Computed properties of Ba4YSbO8 (Cmmm)

The starting structure is a guess, made by putting other elements into another crystal's structure, and relaxing or resizing it with learned potentials.

Structure relaxed by r2SCAN in the program VASP. Also run on that structure: G0W0@HSE06 (VASP). Relaxed separately: PBEsol (Quantum ESPRESSO).

Computing times, on virtual CPUs of a shared Intel Xeon server
Method | k-points | One run
r2SCAN (VASP) | 5×5×4 | not given
r2SCAN (GPAW) | 5×5×4 | 30 min on 8 CPUs
PBEsol (Quantum ESPRESSO) | 5×5×4 | not given
SCAN (VASP) | 5×5×4 | not given
TASK (VASP) | 5×5×4 | not given
PBE0 (VASP) | 3×3×3 | not given
HSE06 (VASP) | 3×3×3 | not given
G0W0@HSE06 (VASP) | 3×3×2 | not given
evGW0@r2SCAN (VASP) | 2×2×2 | not given
One run is the wall time to compute the 14-atom cell from scratch, at fixed geometry with those k-points, plus any analysis of its bands, orbitals and charges, which differs between methods.

The G0W0@HSE06 k-mesh misses a band edge, which was reached by a step of 0.12 eV along the r2SCAN bands. Spin-orbit coupling is left out of the properties listed below, though the crystal holds Sb.

Property | r2SCAN | G0W0@HSE06 | PBEsol
Band gap (eV) | 3.64 | 5.07 | 3.14
Formation energy (eV/atom) | −2.970 | n/a | −2.730
Volume per atom (Å³) | 17.06 | n/a | 16.88
Harmonic-mean electron mass (m_e) | 0.554 | n/a | n/a
Harmonic-mean hole mass (m_e) | 3.15 | n/a | n/a

In r2SCAN the gap is indirect; the valence edge is mainly O p; the conduction edge is mainly Ba d. The self-consistent evGW0@r2SCAN in the program VASP gives a band gap of 4.67 eV. Local-orbital vdW-DF-C09 in the program SIESTA disagrees on the harmonic-mean electron mass, giving 0.402 m_e.

At 0 K, the machine-learned potential MACE-MPA-0 finds it unstable, with imaginary vibration at the zone centre (down to 79i cm⁻¹).

Orthorhombic, Cmmm (No. 65), with a = 5.933 Å, b = 13.509 Å, c = 5.961 Å
O 4i (0, 0.1661, 0), 4j (0, 0.3495, 1/2), 8o (0.262, 0, 0.267)
Y 2a (0, 0, 0)
Sb 2c (0, 1/2, 1/2)
Ba 4i (0, 0.3528, 0), 4j (0, 0.1483, 1/2)

Y has 6 O at 2.22 to 2.24 Å; Sb has 6 O at 1.98 to 2.03 Å.